Relaxed structures from a DFT study of the reaction O-HfCl3* + Me2NNH2 → O-HfCl2(NHNMe2)* + HCl (co-reactant's ligand exchange; following O-H* + HfCl4 → O-HfCl3* + HCl; the grafted Hf is bonded to one O and one OH of the surface) on α-cristobalite SiO2(101) with 4.9 single silanols per nm²

They can include metastable forms and reference structures, such as a clean host or a free molecule. Learned potentials proposed many of the starting structures, and made any amorphous part.

A slab (C2Cl2H22HfN2O64Si32), relaxed in r2SCAN+rVV10 with the first 40 atoms held:
125
Lattice="12.8567 0 0 -2.0524 12.6918 0 0 0 25" pbc="T T F"
H 7.08 2.814 6
H 3.353 5.987 6
H -0.375 9.16 6
H 8.755 12.333 6
H 1.73 0.184 6.474
H 10.859 3.357 6.474
H 7.132 6.53 6.474
H 3.405 9.703 6.474
O 5.86 1.102 7.332
O 2.133 4.275 7.332
O 11.262 7.448 7.332
O 7.535 10.621 7.332
Si 6.589 2.542 7.355
Si 2.862 5.715 7.355
Si -0.866 8.888 7.355
Si 8.264 12.061 7.355
Si 2.254 0.294 7.843
O 9.266 0.518 7.774
Si 11.383 3.467 7.843
O 5.539 3.691 7.774
Si 7.656 6.64 7.843
O 1.812 6.864 7.774
Si 3.929 9.813 7.843
O 10.942 10.037 7.774
O 0 2.816 7.898
O 9.129 5.989 7.898
O 5.402 9.162 7.898
O 1.675 12.335 7.898
Si 5.232 0.017 8.345
O 2.383 1.84 8.29
Si 1.505 3.19 8.345
O 11.512 5.013 8.29
Si 10.634 6.363 8.345
O 7.785 8.186 8.29
Si 6.907 9.536 8.345
O 4.058 11.358 8.29
O 7.806 2.577 8.414
O 4.078 5.75 8.414
O 0.351 8.923 8.414
O 9.48 12.096 8.414
Si 5.378 4.894 8.848
Si 1.649 8.063 8.845
Si 9.1 1.718 8.851
O 10.408 2.668 8.867
O 6.682 5.847 8.864
O 2.952 9.018 8.866
Si 10.782 11.24 8.856
O -0.775 12.198 8.862
O 5.249 0.665 9.825
O 1.534 3.809 9.835
O 10.647 6.985 9.836
O 6.959 10.182 9.821
O 8.855 1.14 10.34
O 5.178 4.326 10.343
O 1.446 7.451 10.326
O 10.625 10.676 10.361
O 5.557 8.459 11.195
O 1.765 11.695 11.242
Si 4.599 0.419 11.279
O 0.082 2.157 11.281
Si 0.895 3.555 11.29
O 9.288 5.282 11.299
Si 10.027 6.723 11.302
Si 6.326 9.881 11.268
O -0.126 4.765 11.632
O 5.272 11.058 11.627
O 3.61 1.625 11.671
O 9.003 7.913 11.676
Si 1.984 7.671 11.834
Si 9.403 1.29 11.856
Si 5.708 4.518 11.86
Si -1.737 10.869 11.895
O 10.871 0.64 11.963
O 7.168 3.857 12.029
O 3.452 7.027 12.03
O -0.263 10.256 12.132
O 2.119 9.236 12.175
O 9.537 2.841 12.288
O 5.847 6.077 12.263
Si 4.986 7.439 12.318
O -1.654 12.427 12.317
O 5.791 0.395 12.382
Si 12.374 1.086 12.364
O 2.048 3.568 12.418
Si 8.696 4.223 12.381
O 11.217 6.745 12.401
O 7.477 9.897 12.397
Si 1.296 10.617 12.362
Si 5.046 12.218 12.721
O 8.388 0.482 12.837
Si 3.398 2.767 12.811
O 4.665 3.773 12.834
Si -0.304 5.911 12.753
O 0.961 6.913 12.837
Si 8.818 9.072 12.803
O 10.086 10.067 12.838
O 5.219 8.213 13.729
O 1.649 11.205 13.812
O 12.468 1.691 13.864
O 8.763 4.85 13.874
H 12.357 2.636 14.008
O -0.526 5.142 14.179
H 9.625 5.075 14.237
O 4.668 11.459 14.152
O 3.17 2.147 14.281
O 8.687 8.458 14.292
H 5.085 10.595 14.299
H 7.895 7.948 14.483
H 4.591 8.188 14.463
H 3.959 1.951 14.811
H -0.145 5.532 14.967
H 1.092 0.135 15.117
H -0.473 11.116 15.07
Hf 2.651 11.558 15.445
C -0.605 11.985 15.709
Cl 5.667 1.04 15.889
Cl 3.702 9.478 16.164
N 0.682 12.336 16.326
H -1.341 11.753 16.489
H 2.221 1.649 16.637
N 1.356 11.242 16.926
C 2.581 0.801 17.217
H 0.833 10.723 17.622
H 3.542 1.041 17.664
H 1.857 0.564 18.005
